Relaxed point defects in Be2GaCuTe4 (I-4)

Each is one defect in a periodic cell, named by the atoms that it adds and removes. Nearby atoms may have rearranged, and its site needn't be the most stable one. Unless it was free, the lattice is the bulk crystal's, which may come from another functional.

One Te vacancy (Be12Cu6Ga6Te23, charge +2), relaxed in r2SCAN:
47
Lattice="2.9212 -8.7637 -5.8201 2.9212 8.7637 -5.8201 8.7637 -2.9212 5.8201" pbc="T T T"
Be 5.827 -2.897 -8.797
Cu 9.071 -0.258 -8.418
Be 5.543 3.239 -8.379
Te 4.36 -4.272 -7.356
Te 7.273 -1.552 -7.325
Te 4.303 1.563 -7.301
Ga 6.295 -5.516 -6.19
Be 2.964 -2.898 -5.832
Be 8.781 -2.858 -5.843
Ga 5.845 0.047 -5.788
Ga 11.666 -0.027 -5.801
Be 8.754 2.907 -5.794
Ga 5.832 5.826 -5.758
Te 7.469 -4.28 -4.282
Te 13.225 -4.334 -4.341
Te 4.268 -1.48 -4.333
Te 10.084 -1.462 -4.312
Te 7.403 1.526 -4.293
Te 4.225 4.34 -4.324
Be 2.881 -0.009 -2.978
Be 8.799 -5.846 -2.926
Cu 5.827 -2.884 -2.908
Cu 11.647 -2.904 -2.933
Be 8.745 0.02 -2.905
Cu 5.789 2.938 -2.865
Te 10.237 -10.334 -1.532
Te 7.3 -7.139 -1.48
Te 4.431 -4.475 -1.474
Te 10.276 -4.511 -1.506
Te 1.477 -1.393 -1.522
Te 7.298 -1.364 -1.494
Te 4.42 1.242 -1.513
Te 10.239 1.355 -1.499
Te 7.258 4.518 -1.498
Be 11.366 5.453 -0.365
Ga 8.775 -2.954 -0.003
Be 5.897 -0.034 0.001
Be 11.631 -0.002 -0.001
Ga 8.713 2.9 -0.01
Te 10.404 -7.309 1.441
Te 7.205 -4.445 1.498
Te 4.523 -1.436 1.471
Te 10.321 -1.437 1.488
Te 7.175 1.41 1.506
Cu 8.797 -5.896 2.888
Be 5.841 -2.951 2.873
Cu 8.771 -0.011 2.888

One Te vacancy (Be12Cu6Ga6Te23, charge -2), relaxed in r2SCAN:
47
Lattice="2.9212 -8.7637 -5.8201 2.9212 8.7637 -5.8201 8.7637 -2.9212 5.8201" pbc="T T T"
Be 5.799 -2.999 -8.698
Cu 8.972 -0.169 -8.568
Be 5.664 3.214 -8.462
Te 7.3 -1.552 -7.352
Te 4.357 1.591 -7.312
Te 4.397 -4.297 -7.216
Be 2.979 -2.912 -5.848
Be 8.758 -2.907 -5.825
Ga 5.873 0.023 -5.788
Ga 5.395 -6.316 -5.293
Te 7.416 -4.368 -4.464
Te 10.097 -1.456 -4.355
Te 13.279 -4.345 -4.303
Te 4.274 -1.464 -4.32
Te 7.425 1.533 -4.3
Te 4.24 4.333 -4.304
Be 8.729 -5.736 -2.992
Cu 5.937 -2.906 -3.001
Cu 11.668 -2.883 -2.941
Be 8.771 -0.005 -2.928
Be 2.971 0.08 -2.915
Cu 5.811 2.918 -2.839
Te 7.141 -7.012 -1.63
Te 4.564 -4.565 -1.579
Te 1.411 -1.277 -1.578
Te 10.277 -4.496 -1.512
Te 7.288 -1.33 -1.5
Te 10.247 1.369 -1.497
Te 7.307 4.534 -1.513
Te 4.37 1.361 -1.411
Be 11.48 5.527 -0.272
Ga 8.76 -8.727 -0.217
Ga 2.953 -2.928 -0.101
Be 5.835 -5.839 -0.02
Ga 8.804 -2.904 -0.023
Be 5.845 0.024 -0.031
Be 11.677 0.033 0.008
Ga 8.73 2.928 0.027
Te 7.207 -4.438 1.444
Te 10.413 -7.273 1.475
Te 4.589 -1.424 1.491
Te 10.37 -1.381 1.472
Te 7.164 1.425 1.518
Cu 8.783 -5.871 2.871
Be 5.913 -2.931 2.88
Cu 8.825 0.071 2.912
Te 7.478 -1.663 4.26

One Te vacancy (Be12Cu6Ga6Te23, charge +1, atomic moments summing to 0.5 μB), relaxed in r2SCAN:
47
Lattice="2.9212 -8.7637 -5.8201 2.9212 8.7637 -5.8201 8.7637 -2.9212 5.8201" pbc="T T T"
Be 5.831 -2.937 -8.75
Cu 9.066 -0.225 -8.458
Be 5.569 3.239 -8.407
Te 4.385 -4.279 -7.304
Te 7.294 -1.552 -7.343
Te 4.325 1.57 -7.305
Be 2.978 -2.896 -5.881
Be 8.745 -2.91 -5.854
Ga 5.861 0.027 -5.799
Ga 11.664 -0.029 -5.804
Be 8.769 2.918 -5.814
Ga 5.829 5.832 -5.764
Ga 5.767 -5.958 -5.684
Te 7.438 -4.337 -4.346
Te 13.25 -4.349 -4.335
Te 4.28 -1.482 -4.342
Te 10.077 -1.488 -4.334
Te 7.424 1.522 -4.317
Te 4.243 4.334 -4.317
Be 8.796 -5.794 -2.957
Cu 11.672 -2.894 -2.95
Be 2.961 0.03 -2.951
Cu 5.882 -2.895 -2.944
Be 8.758 0.015 -2.92
Cu 5.836 2.933 -2.893
Te 10.257 -10.317 -1.54
Te 7.319 -7.128 -1.498
Te 4.443 -4.456 -1.49
Te 10.286 -4.487 -1.517
Te 1.493 -1.366 -1.533
Te 7.297 -1.339 -1.503
Te 4.407 1.347 -1.495
Te 10.248 1.36 -1.507
Te 7.275 4.523 -1.515
Be 11.385 5.471 -0.356
Be 5.865 0.021 -0.062
Ga 8.79 -2.92 -0.024
Be 11.644 0.006 0.001
Ga 8.717 2.909 -0.013
Te 10.402 -7.294 1.434
Te 4.534 -1.419 1.448
Te 7.214 -4.422 1.482
Te 10.337 -1.425 1.497
Te 7.172 1.421 1.489
Cu 8.803 -5.876 2.885
Be 5.852 -2.932 2.869
Cu 8.792 0.042 2.89

One Te vacancy (Be12Cu6Ga6Te23, charge -1, atomic moments summing to 0.6 μB), relaxed in r2SCAN:
47
Lattice="2.9212 -8.7637 -5.8201 2.9212 8.7637 -5.8201 8.7637 -2.9212 5.8201" pbc="T T T"
Be 5.807 -2.982 -8.704
Cu 8.988 -0.144 -8.565
Be 5.659 3.209 -8.478
Te 7.308 -1.54 -7.364
Te 4.358 1.588 -7.326
Te 4.415 -4.309 -7.226
Be 2.994 -2.905 -5.882
Be 8.735 -2.925 -5.842
Ga 5.877 0.024 -5.801
Ga 5.415 -6.297 -5.294
Te 7.407 -4.377 -4.43
Te 10.079 -1.478 -4.352
Te 13.275 -4.35 -4.323
Te 4.284 -1.467 -4.337
Te 7.428 1.535 -4.314
Te 4.247 4.331 -4.309
Be 8.759 -5.745 -2.988
Cu 5.923 -2.903 -2.985
Cu 11.677 -2.886 -2.953
Be 8.768 0.01 -2.93
Be 2.992 0.065 -2.919
Cu 5.813 2.909 -2.852
Te 10.33 -10.367 -1.556
Te 7.242 -7.068 -1.561
Te 1.458 -1.326 -1.556
Te 4.504 -4.496 -1.531
Te 10.286 -4.484 -1.518
Te 7.294 -1.328 -1.507
Te 10.255 1.367 -1.506
Te 7.293 4.524 -1.519
Te 4.362 1.374 -1.418
Be 11.443 5.509 -0.317
Ga 8.749 -8.765 -0.09
Be 5.848 0.039 -0.063
Be 5.843 -5.838 -0.02
Ga 2.932 -2.928 -0.009
Ga 8.806 -2.899 -0.03
Be 11.673 0.019 -0.004
Ga 8.728 2.921 0.005
Te 10.409 -7.272 1.446
Te 7.212 -4.418 1.452
Te 4.562 -1.413 1.466
Te 10.365 -1.398 1.487
Te 7.173 1.429 1.5
Cu 8.792 -5.865 2.87
Be 5.88 -2.927 2.876
Cu 8.821 0.073 2.909

One Be vacancy (Be11Cu6Ga6Te24, charge -2), relaxed in r2SCAN:
47
Lattice="2.9212 -8.7637 -5.8201 2.9212 8.7637 -5.8201 8.7637 -2.9212 5.8201" pbc="T T T"
Be 5.786 -2.944 -8.75
Te 4.363 -4.302 -7.297
Te 7.334 -1.593 -7.335
Te 4.37 1.577 -7.331
Be 2.928 -2.945 -5.829
Be 8.781 -2.916 -5.835
Ga 5.859 -0.012 -5.842
Ga 5.801 -5.886 -5.728
Te 4.218 -7.352 -4.34
Te 13.299 -4.363 -4.33
Te 7.449 -4.338 -4.332
Te 4.288 -1.501 -4.339
Te 10.124 -1.481 -4.334
Te 7.422 1.494 -4.321
Te 4.269 4.353 -4.347
Cu 5.82 -8.72 -2.923
Be 2.98 -5.846 -2.941
Be 8.76 -5.846 -2.915
Cu 11.712 -2.958 -2.928
Cu 5.861 -2.929 -2.904
Be 2.926 -0.058 -2.903
Be 8.782 0 -2.917
Cu 5.834 2.929 -2.896
Te 10.227 -10.384 -1.488
Te 7.27 -7.175 -1.489
Te 4.421 -4.504 -1.485
Te 10.252 -4.497 -1.488
Te 1.441 -1.316 -1.501
Te 7.285 -1.34 -1.487
Te 4.396 1.35 -1.485
Te 10.245 1.357 -1.483
Te 7.289 4.49 -1.485
Ga 8.812 -8.784 -0.073
Ga 2.897 -2.874 -0.078
Be 5.849 -5.837 -0.007
Ga 8.765 -2.93 0.026
Be 5.817 -0.003 -0.004
Be 11.689 -0.009 -0.013
Ga 8.785 2.944 0.095
Te 10.342 -7.274 1.489
Te 7.164 -4.405 1.513
Te 4.469 -1.423 1.478
Te 10.355 -1.437 1.506
Te 7.165 1.403 1.504
Cu 8.796 -5.824 2.925
Be 5.819 -2.861 2.909
Cu 8.726 -0.037 2.941

One Ga vacancy (Be12Cu6Ga5Te24, charge -3), relaxed in r2SCAN:
47
Lattice="2.9212 -8.7637 -5.8201 2.9212 8.7637 -5.8201 8.7637 -2.9212 5.8201" pbc="T T T"
Be 5.831 -0.014 -11.618
Be 5.95 -2.908 -8.691
Cu 8.724 -0.066 -8.683
Be 5.745 2.9 -8.678
Te 4.367 -4.259 -7.307
Te 7.26 -1.555 -7.236
Te 4.425 1.544 -7.241
Be 8.717 -2.885 -5.916
Be 2.99 2.89 -5.912
Ga 5.841 -5.867 -5.816
Be 2.951 -2.867 -5.771
Ga 11.661 0.004 -5.777
Be 8.709 2.865 -5.762
Ga 5.847 5.818 -5.808
Te 4.285 -1.425 -4.413
Te 7.391 1.408 -4.423
Te 4.247 -7.339 -4.297
Te 13.268 -4.355 -4.287
Te 7.413 -4.344 -4.331
Te 10.08 -1.513 -4.337
Te 4.273 4.322 -4.33
Cu 5.769 -2.889 -2.95
Be 2.938 -0.096 -2.978
Be 8.746 0.084 -2.989
Cu 5.916 2.871 -2.964
Be 8.75 -5.835 -2.914
Cu 11.713 -2.842 -2.877
Te 10.244 -10.336 -1.486
Te 7.272 -7.197 -1.499
Te 4.408 -4.504 -1.492
Te 10.251 -4.479 -1.508
Te 1.424 -1.342 -1.471
Te 7.283 -1.335 -1.536
Te 4.404 1.332 -1.529
Te 10.267 1.334 -1.495
Te 7.277 4.488 -1.501
Ga 8.768 -2.891 -0.002
Be 5.849 -0.008 -0.04
Ga 8.8 2.933 -0.022
Te 10.35 -7.252 1.478
Te 7.183 -4.408 1.481
Te 4.513 -1.415 1.488
Te 10.363 -1.418 1.486
Te 7.186 1.437 1.483
Cu 8.766 -5.835 2.911
Be 5.839 -2.928 2.901
Cu 8.781 0.004 2.912

One Ga vacancy (Be12Cu6Ga5Te24, charge -2, atomic moments summing to 0.7 μB), relaxed in r2SCAN:
47
Lattice="2.9212 -8.7637 -5.8201 2.9212 8.7637 -5.8201 8.7637 -2.9212 5.8201" pbc="T T T"
Be 5.839 -0.013 -11.63
Be 5.935 -2.91 -8.685
Cu 8.729 -0.056 -8.698
Be 5.775 2.903 -8.681
Te 4.367 -4.265 -7.314
Te 7.289 -1.555 -7.259
Te 4.385 1.552 -7.282
Be 8.719 -2.894 -5.876
Be 2.98 2.887 -5.869
Ga 5.845 -5.863 -5.827
Be 2.963 -2.876 -5.77
Ga 11.673 0.014 -5.783
Be 8.718 2.876 -5.761
Ga 5.846 5.823 -5.809
Te 7.391 1.395 -4.452
Te 4.299 -1.403 -4.447
Te 4.254 -7.337 -4.31
Te 13.272 -4.358 -4.304
Te 7.405 -4.34 -4.329
Te 10.079 -1.496 -4.326
Te 4.285 4.319 -4.32
Cu 5.765 -2.874 -2.959
Be 2.947 -0.097 -2.97
Be 8.736 0.089 -2.954
Cu 5.924 2.856 -2.969
Be 8.746 -5.839 -2.91
Cu 11.701 -2.865 -2.888
Be 8.757 5.837 -2.909
Te 10.241 -10.336 -1.481
Te 7.27 -7.195 -1.497
Te 4.412 -4.49 -1.499
Te 10.242 -4.485 -1.503
Te 1.431 -1.348 -1.479
Te 7.275 -1.333 -1.529
Te 4.408 1.329 -1.532
Te 10.278 1.337 -1.489
Te 7.269 4.48 -1.504
Ga 8.761 -2.894 0.004
Be 5.84 -0.005 -0.031
Ga 8.788 2.924 -0.011
Te 10.351 -7.248 1.489
Te 7.182 -4.407 1.489
Te 4.509 -1.42 1.492
Te 10.359 -1.42 1.492
Te 7.183 1.429 1.488
Cu 8.763 -5.834 2.91
Cu 8.774 -0.002 2.915

One interstitial Te atom (Be12Cu6Ga6Te25, charge -2), loosely relaxed in r2SCAN:
49
Lattice="2.9212 -8.7637 -5.8201 2.9212 8.7637 -5.8201 8.7637 -2.9212 5.8201" pbc="T T T"
Be 5.923 -2.905 -8.808
Te 4.407 -4.237 -7.409
Te 7.398 -1.589 -7.345
Te 4.451 1.478 -7.349
Ga 5.888 -5.796 -5.865
Be 2.997 -2.936 -5.898
Be 8.816 -2.921 -5.936
Be 3.006 2.802 -5.935
Ga 5.93 -0.057 -5.843
Ga 5.767 5.713 -5.829
Be 8.688 2.894 -5.716
Ga 10.795 -4.965 -4.701
Te 4.372 -7.302 -4.365
Te 7.401 -4.254 -4.373
Te 13.546 -4.284 -4.381
Te 10.164 -1.559 -4.401
Te 4.235 4.228 -4.358
Te 4.33 -1.549 -4.349
Te 7.435 1.421 -4.249
Te 9.392 -7.817 -3.809
Be 2.97 -5.89 -2.955
Be 8.744 -5.703 -2.966
Cu 11.768 -3.026 -3.012
Cu 5.891 -8.73 -2.891
Cu 5.848 -2.945 -2.85
Be 3.026 -0.082 -2.935
Be 8.884 -0.088 -2.946
Cu 5.873 2.915 -2.892
Be 8.754 5.861 -2.889
Te 10.624 1.163 -1.822
Te 10.344 -10.376 -1.488
Te 4.403 -4.556 -1.485
Te 10.252 -4.482 -1.464
Te 1.508 -1.367 -1.533
Te 7.311 -1.386 -1.473
Te 4.442 1.327 -1.502
Te 7.309 4.519 -1.532
Te 7.204 -7.105 -1.379
Ga 8.799 -8.769 -0.052
Be 5.693 -0.126 -0.003
Be 0.137 0.027 -0.021
Ga 8.773 -2.957 0.071
Te 8.738 1.402 0.348
Te 10.46 -7.29 1.403
Te 7.145 -4.411 1.534
Te 4.376 -1.568 1.457
Te 10.464 -1.538 1.497
Cu 8.913 -5.77 2.747
Cu 8.861 0.016 2.797

One interstitial Te atom (Be12Cu6Ga6Te25, charge -1, atomic moments summing to 0.7 μB), loosely relaxed in r2SCAN:
49
Lattice="2.9212 -8.7637 -5.8201 2.9212 8.7637 -5.8201 8.7637 -2.9212 5.8201" pbc="T T T"
Be 5.929 -2.937 -8.786
Te 4.401 -4.248 -7.4
Te 4.432 1.424 -7.387
Te 7.379 -1.599 -7.331
Be 3.023 2.764 -5.951
Ga 5.922 -5.777 -5.863
Be 2.999 -2.943 -5.89
Be 8.796 -2.876 -5.907
Ga 5.919 -0.058 -5.827
Ga 5.766 5.708 -5.842
Be 8.677 2.899 -5.7
Ga 11.058 -4.874 -4.872
Te 4.403 -7.278 -4.367
Te 13.645 -4.254 -4.382
Te 10.153 -1.528 -4.388
Te 4.246 4.212 -4.364
Te 7.441 -4.267 -4.345
Te 4.322 -1.546 -4.344
Te 7.423 1.429 -4.241
Te 9.39 -7.754 -3.834
Cu 11.73 -3.113 -3.09
Be 2.973 -5.906 -2.954
Cu 5.87 -8.762 -2.897
Cu 5.857 -2.937 -2.851
Be 3.002 -0.065 -2.947
Be 8.873 -0.067 -2.925
Cu 5.867 2.907 -2.871
Be 8.771 5.856 -2.882
Be 8.591 -5.782 -2.823
Te 10.64 1.151 -1.806
Te 10.338 -10.368 -1.49
Te 4.411 -4.562 -1.488
Te 10.233 -4.532 -1.495
Te 1.507 -1.361 -1.533
Te 4.428 1.321 -1.507
Te 7.257 4.576 -1.525
Te 7.292 -1.355 -1.449
Te 7.154 -7.16 -1.342
Ga 8.822 -8.764 -0.034
Ga 8.751 -2.965 0.035
Be 5.644 -0.124 0.023
Be 0.177 0.083 -0.041
Te 8.732 1.461 0.334
Te 10.472 -7.295 1.412
Te 7.161 -4.423 1.537
Te 4.37 -1.586 1.475
Te 10.427 -1.541 1.462
Cu 8.928 -5.781 2.755
Cu 8.851 0.027 2.783

One interstitial Be atom (Be13Cu6Ga6Te24, charge +1, atomic moments summing to 0.6 μB), relaxed in r2SCAN:
49
Lattice="2.9212 -8.7637 -5.8201 2.9212 8.7637 -5.8201 8.7637 -2.9212 5.8201" pbc="T T T"
Be 5.816 -2.927 -8.676
Cu 8.777 0.01 -8.692
Be 5.842 2.929 -8.708
Te 4.329 -4.277 -7.297
Te 7.327 -1.582 -7.331
Te 4.343 1.546 -7.346
Be 8.718 -2.913 -5.856
Be 2.964 -8.702 -5.767
Ga 5.833 -5.83 -5.795
Ga 5.814 -0.041 -5.85
Ga 11.707 0.016 -5.77
Be 8.789 2.894 -5.769
Te 13.294 -4.416 -4.401
Te 10.09 -1.519 -4.357
Te 4.183 4.386 -4.419
Te 4.285 -7.318 -4.271
Te 7.432 -4.35 -4.329
Te 4.255 -1.529 -4.318
Te 7.384 1.474 -4.339
Be 8.686 -0.08 -3.009
Be 2.968 0.03 -3.011
Be 8.706 -5.873 -2.89
Cu 5.857 -2.934 -2.907
Cu 11.618 -2.914 -2.888
Cu 5.839 2.875 -2.905
Cu 11.685 2.913 -2.665
Te 7.142 4.605 -1.612
Te 4.473 -4.54 -1.486
Te 10.244 -4.542 -1.508
Te 7.277 -1.366 -1.482
Te 4.372 1.348 -1.509
Te 10.279 -10.349 -1.432
Te 7.267 -7.199 -1.433
Te 1.529 -1.323 -1.389
Te 10.179 1.258 -1.442
Be 11.649 2.899 -0.236
Be 11.657 -5.862 0.016
Ga 8.764 -2.973 0.007
Be 11.647 -0.113 -0.044
Be 5.83 -0.001 -0.026
Ga 8.483 2.909 -0.017
Ga 3.134 -2.937 0.08
Te 10.312 -1.446 1.5
Te 10.332 -7.239 1.577
Te 7.208 -4.438 1.578
Te 4.576 -1.357 1.557
Te 7.069 1.337 1.581
Be 5.875 -2.895 2.934
Cu 8.754 -0.017 2.94

One interstitial Ga atom (Be12Cu6Ga7Te24, charge +3), relaxed in r2SCAN:
49
Lattice="2.9212 -8.7637 -5.8201 2.9212 8.7637 -5.8201 8.7637 -2.9212 5.8201" pbc="T T T"
Cu 8.773 0.004 -8.687
Be 5.839 2.936 -8.713
Be 5.787 -2.947 -8.614
Te 4.31 -4.296 -7.261
Te 7.312 -1.578 -7.334
Te 4.356 1.561 -7.342
Be 8.696 -2.947 -5.853
Ga 5.81 -0.042 -5.852
Be 2.96 -8.623 -5.793
Ga 5.831 -5.83 -5.781
Ga 11.678 0.031 -5.773
Be 8.808 2.895 -5.787
Te 10.078 -1.543 -4.386
Te 7.382 1.467 -4.378
Te 4.283 -7.315 -4.256
Te 7.424 -4.358 -4.318
Te 13.198 -4.381 -4.334
Te 4.281 -1.531 -4.341
Te 4.252 4.354 -4.332
Be 8.596 -0.167 -3.107
Be 3.053 0.091 -3.099
Be 8.718 -5.858 -2.898
Cu 5.845 -2.941 -2.908
Cu 11.546 -2.849 -2.804
Cu 5.916 2.817 -2.835
Cu 11.683 2.92 -2.707
Te 7.228 4.543 -1.555
Te 7.276 -7.197 -1.462
Te 10.244 -4.557 -1.494
Te 4.465 -4.532 -1.485
Te 7.272 -1.385 -1.481
Te 10.049 1.217 -1.501
Te 4.375 1.344 -1.489
Te 10.255 -10.315 -1.449
Te 1.613 -1.22 -1.445
Ga 11.66 2.919 -0.241
Be 11.65 -5.862 0.031
Ga 8.774 -2.975 0
Ga 3.166 -2.906 0.049
Be 11.622 -0.134 -0.038
Be 5.848 -0.014 -0.024
Ga 8.493 2.885 0.014
Te 10.307 -1.438 1.494
Te 10.316 -7.25 1.587
Te 7.216 -4.439 1.57
Te 4.563 -1.373 1.576
Te 7.116 1.362 1.564
Be 5.903 -2.906 2.928
Cu 8.765 -0.009 2.935

One interstitial Ga atom (Be12Cu6Ga7Te24, charge +2, atomic moments summing to 0.7 μB), relaxed in r2SCAN:
49
Lattice="2.9212 -8.7637 -5.8201 2.9212 8.7637 -5.8201 8.7637 -2.9212 5.8201" pbc="T T T"
Cu 8.77 0.001 -8.698
Be 5.835 2.924 -8.72
Be 5.8 -2.94 -8.641
Te 4.323 -4.293 -7.27
Te 7.322 -1.585 -7.329
Te 4.346 1.57 -7.33
Ga 5.818 -0.033 -5.857
Be 2.94 -8.664 -5.795
Ga 5.838 -5.843 -5.79
Be 8.712 -2.952 -5.844
Ga 11.672 0.018 -5.772
Be 8.792 2.892 -5.799
Te 10.063 -1.534 -4.362
Te 7.383 1.468 -4.366
Te 4.273 -7.326 -4.277
Te 7.423 -4.364 -4.317
Te 13.176 -4.331 -4.272
Te 4.28 -1.52 -4.345
Te 4.291 4.319 -4.289
Be 8.59 -0.153 -3.059
Be 3.058 0.097 -3.06
Be 8.729 -5.86 -2.898
Cu 5.836 -2.95 -2.92
Cu 5.921 2.853 -2.851
Cu 11.559 -2.858 -2.815
Cu 11.684 2.922 -2.757
Te 10.248 -10.32 -1.452
Te 7.275 -7.2 -1.468
Te 4.45 -4.538 -1.492
Te 10.228 -4.538 -1.48
Te 7.243 -1.399 -1.477
Te 1.614 -1.211 -1.49
Te 10.054 1.202 -1.537
Te 4.412 1.355 -1.486
Te 7.25 4.528 -1.521
Ga 11.656 2.926 -0.231
Be 11.654 -5.858 0.019
Ga 8.757 -2.965 0.015
Ga 3.11 -2.924 0.039
Be 11.637 -0.093 -0.029
Be 5.841 -0.02 -0.011
Ga 8.566 2.893 0.029
Te 10.319 -1.429 1.495
Te 10.325 -7.256 1.561
Te 7.194 -4.439 1.558
Te 4.546 -1.394 1.56
Te 7.133 1.372 1.552
Be 5.881 -2.913 2.933
Cu 8.763 -0.011 2.937

Te in place of one Cu atom (Be12Cu5Ga6Te25, charge +3), loosely relaxed in r2SCAN:
48
Lattice="2.9212 -8.7637 -5.8201 2.9212 8.7637 -5.8201 8.7637 -2.9212 5.8201" pbc="T T T"
Be 5.826 2.92 -8.73
Be 5.764 -2.855 -8.644
Te 4.313 -4.268 -7.318
Te 7.337 -1.576 -7.34
Te 4.353 1.592 -7.301
Ga 5.757 -0.086 -5.875
Be 8.695 -2.86 -5.771
Ga 5.736 -5.753 -5.717
Te 7.673 1.245 -4.5
Te 4.029 4.607 -4.503
Te 4.24 -7.346 -4.285
Te 7.43 -4.343 -4.319
Te 13.261 -4.307 -4.308
Te 4.249 -1.543 -4.328
Te 10.133 -1.506 -4.32
Be 2.848 -0.058 -3.046
Cu 5.85 -8.751 -2.904
Be 8.77 -5.833 -2.922
Cu 5.839 -2.932 -2.906
Cu 11.683 -2.919 -2.862
Te 5.844 2.914 -2.889
Be 8.813 -0.09 -2.826
Te 10.275 -10.327 -1.477
Te 7.305 -7.194 -1.525
Te 4.421 -4.525 -1.498
Te 10.249 -4.508 -1.505
Te 7.268 -1.371 -1.493
Te 1.427 -1.343 -1.519
Te 10.253 1.355 -1.526
Te 4.169 1.129 -1.32
Te 7.494 4.704 -1.312
Be 5.932 -5.802 -0.067
Ga 3.018 -2.855 -0.079
Be 11.621 -0.048 -0.057
Ga 8.776 -8.743 0.009
Be 11.649 -5.857 -0.013
Ga 8.774 -2.942 -0.022
Be 5.903 -0.065 0.033
Be 0.019 0.008 -0.007
Ga 8.848 2.829 0.108
Te 10.348 -7.274 1.507
Te 7.21 -4.42 1.488
Te 4.509 -1.424 1.524
Te 10.318 -1.421 1.469
Te 7.168 1.418 1.504
Be 5.944 -2.868 2.822
Cu 8.772 -5.849 2.889
Cu 8.764 -0.003 2.893

Te in place of one Cu atom (Be12Cu5Ga6Te25, charge +1), loosely relaxed in r2SCAN:
48
Lattice="2.9212 -8.7637 -5.8201 2.9212 8.7637 -5.8201 8.7637 -2.9212 5.8201" pbc="T T T"
Be 5.856 -2.925 -8.777
Be 5.808 2.936 -8.739
Te 4.335 -4.221 -7.341
Te 7.32 -1.576 -7.349
Te 4.312 1.616 -7.331
Ga 5.728 -0.052 -5.925
Be 8.695 -2.823 -5.766
Ga 5.78 5.833 -5.82
Ga 5.729 -5.739 -5.746
Te 7.682 1.246 -4.632
Te 4.178 4.385 -4.395
Te 4.222 -7.328 -4.299
Te 7.409 -4.315 -4.326
Te 13.315 -4.326 -4.291
Te 4.225 -1.496 -4.338
Te 10.163 -1.524 -4.29
Be 2.8 -0.036 -3.013
Cu 5.839 -8.749 -2.917
Be 8.769 -5.82 -2.944
Cu 11.723 -2.955 -2.897
Cu 5.816 -2.896 -2.915
Be 8.808 -0.059 -2.897
Cu 11.661 2.908 -2.945
Te 6.368 2.459 -2.404
Te 10.291 -10.286 -1.51
Te 7.302 -7.171 -1.547
Te 4.372 -4.47 -1.519
Te 10.236 -4.488 -1.513
Te 1.381 -1.357 -1.525
Te 7.251 -1.334 -1.505
Te 10.23 1.354 -1.533
Te 4.097 1.116 -1.267
Te 7.524 4.787 -1.243
Be 5.893 -5.759 -0.12
Ga 8.764 -8.75 -0.006
Be 11.65 -5.833 -0.031
Ga 8.752 -2.915 -0.027
Be 5.82 -0.074 0.049
Be 11.647 0.043 -0.042
Ga 8.84 2.88 0.088
Te 10.335 -7.257 1.478
Te 7.179 -4.411 1.474
Te 4.473 -1.469 1.524
Te 10.31 -1.393 1.451
Te 7.147 1.43 1.484
Be 5.92 -2.861 2.85
Cu 8.769 0.048 2.883
Be 8.757 -2.912 5.796

Te in place of one Cu atom (Be12Cu5Ga6Te25, charge +2, atomic moments summing to 0.6 μB), relaxed in r2SCAN:
48
Lattice="2.9212 -8.7637 -5.8201 2.9212 8.7637 -5.8201 8.7637 -2.9212 5.8201" pbc="T T T"
Be 5.845 -2.918 -8.676
Be 5.81 2.933 -8.735
Te 4.307 -4.231 -7.33
Te 7.34 -1.572 -7.328
Te 4.33 1.6 -7.325
Ga 5.738 -0.067 -5.903
Ga 5.705 -5.733 -5.723
Be 8.702 -2.828 -5.745
Te 7.706 1.244 -4.631
Te 4.151 4.434 -4.409
Te 4.227 -7.333 -4.283
Te 13.328 -4.352 -4.291
Te 7.409 -4.324 -4.323
Te 4.223 -1.509 -4.334
Te 10.178 -1.519 -4.297
Be 2.78 -0.072 -3.014
Cu 5.844 -8.745 -2.907
Be 8.769 -5.826 -2.945
Cu 11.728 -2.966 -2.887
Cu 5.818 -2.903 -2.921
Be 8.828 -0.072 -2.891
Te 6.184 2.603 -2.553
Te 10.302 -10.296 -1.498
Te 7.313 -7.18 -1.545
Te 4.396 -4.492 -1.524
Te 10.234 -4.492 -1.52
Te 1.38 -1.385 -1.499
Te 7.235 -1.319 -1.528
Te 10.247 1.358 -1.523
Te 4.042 1.107 -1.265
Te 7.536 4.805 -1.258
Be 5.923 -5.763 -0.122
Ga 8.741 -2.906 -0.061
Ga 8.777 -8.747 -0.007
Be 11.633 -5.83 -0.021
Ga 2.952 -2.909 -0.023
Be 5.816 -0.058 0.029
Be 0.009 0.008 -0.008
Be 11.637 -0.028 -0.032
Ga 8.852 2.881 0.094
Te 10.336 -7.263 1.489
Te 7.199 -4.402 1.464
Te 4.487 -1.442 1.529
Te 10.287 -1.419 1.46
Te 7.146 1.439 1.459
Be 5.947 -2.845 2.834
Cu 8.741 -5.855 2.87
Cu 8.757 0.047 2.868

Te in place of one Be atom (Be11Cu6Ga6Te25, charge +2), loosely relaxed in r2SCAN:
48
Lattice="2.9212 -8.7637 -5.8201 2.9212 8.7637 -5.8201 8.7637 -2.9212 5.8201" pbc="T T T"
Be 5.808 2.982 -8.654
Be 5.884 -3.005 -8.644
Cu 8.835 -0.046 -8.643
Te 4.356 -4.309 -7.26
Te 7.343 -1.595 -7.3
Te 4.365 1.59 -7.298
Ga 5.934 -5.815 -5.82
Be 2.929 -2.91 -5.823
Be 8.783 -2.917 -5.821
Ga 5.88 0.014 -5.822
Ga 11.614 0.034 -5.797
Be 8.743 2.919 -5.809
Ga 5.85 5.772 -5.793
Te 4.316 -1.502 -4.361
Te 7.461 -4.319 -4.303
Te 10.097 -1.491 -4.315
Te 7.424 1.506 -4.315
Te 4.243 4.336 -4.319
Te 4.463 -7.179 -4.067
Te 12.983 -4.597 -3.991
Be 3.014 0.05 -3.027
Cu 11.654 2.844 -3.009
Be 8.672 5.825 -3.013
Be 8.764 -5.833 -2.907
Cu 5.868 -2.911 -2.909
Be 8.754 0.01 -2.918
Cu 5.855 2.939 -2.903
Cu 11.589 -2.854 -2.79
Te 10.048 -10.066 -1.806
Te 1.657 -1.576 -1.804
Te 7.263 -7.15 -1.473
Te 4.445 -4.48 -1.483
Te 7.28 -1.337 -1.499
Te 4.416 1.344 -1.513
Te 10.258 1.343 -1.506
Te 7.283 4.525 -1.5
Te 10.21 -4.499 -1.438
Ga 8.705 2.866 -0.053
Ga 8.729 -2.905 0.016
Be 5.821 -0.023 -0.048
Be 11.682 0.004 -0.017
Te 11.618 5.783 -0.017
Te 10.369 -7.316 1.449
Te 4.445 -1.417 1.437
Te 7.161 -4.407 1.498
Te 10.354 -1.42 1.471
Te 7.124 1.429 1.453
Cu 8.832 0.102 2.798
